Relaxed crystal structures

BaLaCoO4 (I4mm), relaxed in r2SCAN:
{"group": "I4mm", "cell": {"a": 3.868, "c": 12.648}, "sites": [["Co", "2a", 0, 0, 0], ["La", "2a", 0, 0, 0.36], ["Ba", "2a", 0, 0, 0.6402], ["O", "4b", 0, 0.5, -0.0151], ["O", "2a", 0, 0, 0.1613], ["O", "2a", 0, 0, 0.8448]]}

La4Co3O10 (I4/mmm), relaxed in r2SCAN:
{"group": "I4/mmm", "cell": {"a": 3.789, "c": 28.624}, "sites": [["Co", "2a", 0, 0, 0], ["Co", "4e", 0, 0, 0.1382], ["La", "4e", 0, 0, 0.4348], ["La", "4e", 0, 0, 0.3007], ["O", "4c", 0, 0.5, 0], ["O", "4e", 0, 0, 0.0663], ["O", "8g", 0, 0.5, 0.1393], ["O", "4e", 0, 0, 0.2178]]}

Ba4CoO5 (Immm), relaxed in r2SCAN:
{"group": "Immm", "cell": {"a": 3.979, "b": 3.898, "c": 24.006}, "sites": [["Co", "2a", 0, 0, 0], ["O", "2b", 0.5, 0, 0], ["Ba", "4i", 0, 0, 0.4222], ["Ba", "4i", 0, 0, 0.1927], ["O", "4i", 0, 0, 0.0789], ["O", "4i", 0, 0, 0.3059]]}

Ba2CoO3 (P4/nmm), relaxed in r2SCAN:
{"group": "P4/nmm", "origin": 2, "cell": {"a": 3.929, "c": 13.292}, "sites": [["O", "2a", 0.75, 0.25, 0], ["Co", "2c", 0.25, 0.25, 0.0499], ["O", "2c", 0.25, 0.25, 0.1986], ["Ba", "2c", 0.25, 0.25, 0.8148], ["Ba", "2c", 0.25, 0.25, 0.3965], ["O", "2c", 0.25, 0.25, 0.6085]]}

Ba4CoO5 (P4/nmm), relaxed in r2SCAN:
{"group": "P4/nmm", "origin": 2, "cell": {"a": 3.926, "c": 24.386}, "sites": [["O", "2a", 0.75, 0.25, 0], ["Co", "2c", 0.25, 0.25, 0.0272], ["O", "2c", 0.25, 0.25, 0.1082], ["Ba", "2c", 0.25, 0.25, 0.8989], ["Ba", "2c", 0.25, 0.25, 0.2164], ["O", "2c", 0.25, 0.25, 0.7857], ["O", "2c", 0.25, 0.25, 0.3306], ["Ba", "2c", 0.25, 0.25, 0.6703], ["Ba", "2c", 0.25, 0.25, 0.4432], ["O", "2c", 0.25, 0.25, 0.5574]]}

Ba2LaCoO (C2/m), relaxed in r2SCAN:
{"group": "C2/m", "cell": {"a": 7.429, "b": 4.195, "c": 21.794, "beta": 96.6}, "sites": [["Ba", "4i", 0.1338, 0, 0.4146], ["Ba", "4i", 0.2495, 0, 0.7632], ["La", "4i", 0.0305, 0, 0.0939], ["Co", "4i", 0.3171, 0, 0.9863], ["O", "4i", 0.298, 0, 0.8891]]}

La3CoO (P-3m1), relaxed in r2SCAN:
{"group": "P-3m1", "cell": {"a": 3.867, "c": 20.253}, "sites": [["Co", "2d", "1/3", "2/3", 1.0042], ["La", "2c", 0, 0, 0.103], ["La", "2d", "1/3", "2/3", 0.2837], ["O", "2c", 0, 0, 0.3488], ["La", "2d", "1/3", "2/3", 0.5831]]}

La8CoO (P-3m1), relaxed in r2SCAN:
{"group": "P-3m1", "cell": {"a": 3.837, "c": 50.888}, "sites": [["Co", "2d", "1/3", "2/3", 0.0013], ["La", "2c", 0, 0, 0.0419], ["La", "2d", "1/3", "2/3", 0.1055], ["La", "2c", 0, 0, 0.1651], ["La", "2d", "1/3", "2/3", 0.7745], ["La", "2c", 0, 0, 0.2857], ["La", "2d", "1/3", "2/3", 0.3445], ["La", "2c", 0, 0, 0.4115], ["O", "2d", "1/3", "2/3", 0.4384], ["La", "2d", "1/3", "2/3", 0.5357]]}
